Relaxed structures: P42/mnm IrO2(110) on Fm-3m BaS(100)

2 cells of IrO2(110) on 2 of BaS(100), with [1-10] along [001]; the film is strained by +1.1% and +1.1% in the plane and −0.3% along its normal. The learned potential PET-MAD placed the film on the substrate, for up to three pairs of terminations. DFT then relaxed up to 6 Å on each side of the interface, with the rest of the substrate held and the rest of the film rigid, and the same atoms of each slab alone.

The interface (12 Ba, 16 Ir, 32 O and 12 S atoms), relaxed in r2SCAN+rVV10:
72
Lattice="4.517 4.517 0 -4.517 4.517 0 0 0 43.2" pbc="T T F"
S 0.002 0.002 6.708
Ba -2.255 2.259 6.702
S 0.002 4.519 6.708
Ba -2.255 6.776 6.702
Ba 0.004 0.004 9.842
S -2.257 2.264 9.834
S 2.26 2.264 9.834
Ba 0.004 4.521 9.842
S 0 0 13.051
Ba -2.259 2.259 13.051
Ba 2.259 2.259 13.051
S 0 4.517 13.051
Ba 0 0 16.245
S -2.259 2.259 16.245
S 2.259 2.259 16.245
Ba 0 4.517 16.245
Ba -2.251 2.32 19.421
S 0.04 4.559 19.416
Ba -2.302 6.73 19.412
S 4.425 4.479 19.485
S -2.488 6.511 22.33
Ba 0.196 4.549 22.686
Ba 4.279 4.304 22.893
S -2.117 2.855 23.442
O 2.275 3.88 24.673
O -0.043 6.033 24.694
Ir -2.272 3.698 25.736
O -2.561 5.737 25.711
O -0.27 3.486 25.799
O 0.229 8.531 25.774
Ir -0.013 1.51 25.901
Ir 1.103 4.909 25.901
Ir -1.188 7.139 25.852
O 2.507 6.265 26.026
O 2.205 3.734 27.073
O -0.079 6.006 27.073
O -0.041 1.484 27.82
O -2.288 3.811 27.769
Ir -1.19 2.641 28.986
Ir 2.206 3.761 29.004
O 0.215 4.028 29.003
Ir -3.43 4.883 28.993
O 1.935 5.758 28.998
Ir -0.056 6.021 29.004
O -2.046 6.288 29.008
O -0.316 8.01 28.998
O -0.056 1.5 30.196
O -2.314 3.759 30.196
O 2.206 3.764 30.948
O -0.053 6.022 30.948
O -0.319 3.498 32.149
O -2.577 5.756 32.149
Ir -0.053 1.507 32.159
Ir -2.311 3.765 32.159
Ir 1.076 4.892 32.158
O 2.47 6.286 32.176
Ir -1.182 7.151 32.158
O 0.211 8.545 32.176
O 2.185 3.743 33.346
O -0.073 6.002 33.346
O -0.032 1.531 34.1
O -2.29 3.79 34.1
Ir -1.155 2.666 35.344
Ir 2.232 3.797 35.259
Ir -3.413 4.924 35.344
Ir -0.027 6.056 35.259
O 0.246 4.067 35.388
O 1.96 5.782 35.376
O -2.013 6.325 35.388
O -0.298 8.04 35.376
O -0.03 1.532 36.477
O -2.289 3.791 36.477

The strained slab of P42/mnm IrO2(110) alone (16 Ir and 32 O atoms), relaxed in r2SCAN+rVV10:
48
Lattice="4.517 4.517 0 -4.517 4.517 0 0 0 25.6" pbc="T T F"
O 2.201 3.789 6.902
O -0.057 6.047 6.902
O -0.326 3.52 8.038
O -2.585 5.779 8.038
O 2.469 6.315 8.039
O 0.21 8.574 8.039
Ir -0.058 1.53 8.135
Ir -2.316 3.789 8.135
Ir 1.072 4.918 8.055
Ir -1.187 7.176 8.054
O 2.198 3.785 9.273
O -0.061 6.044 9.273
O -0.066 1.52 10.038
O -2.325 3.778 10.038
Ir -1.194 2.65 11.227
Ir 2.193 3.781 11.216
O 0.202 4.047 11.217
Ir -3.453 4.909 11.227
O 1.926 5.772 11.219
Ir -0.065 6.039 11.216
O -2.057 6.306 11.216
O -0.332 8.03 11.219
O -0.068 1.518 12.424
O -2.326 3.777 12.424
O 2.193 3.782 13.177
O -0.065 6.04 13.177
Ir -0.065 1.525 14.387
O -0.331 3.515 14.377
Ir -2.323 3.783 14.387
Ir 1.064 4.91 14.387
O -2.589 5.774 14.377
O 2.457 6.304 14.404
Ir -1.195 7.169 14.387
O 0.199 8.563 14.404
O 2.173 3.761 15.575
O -0.085 6.02 15.575
O -0.044 1.549 16.328
O -2.303 3.808 16.328
Ir 2.22 3.815 17.487
Ir -0.039 6.074 17.487
Ir -1.167 2.684 17.572
O 0.233 4.085 17.616
Ir -3.425 4.942 17.572
O 1.948 5.8 17.604
O -2.025 6.343 17.616
O -0.31 8.058 17.604
O -0.042 1.55 18.706
O -2.301 3.809 18.706
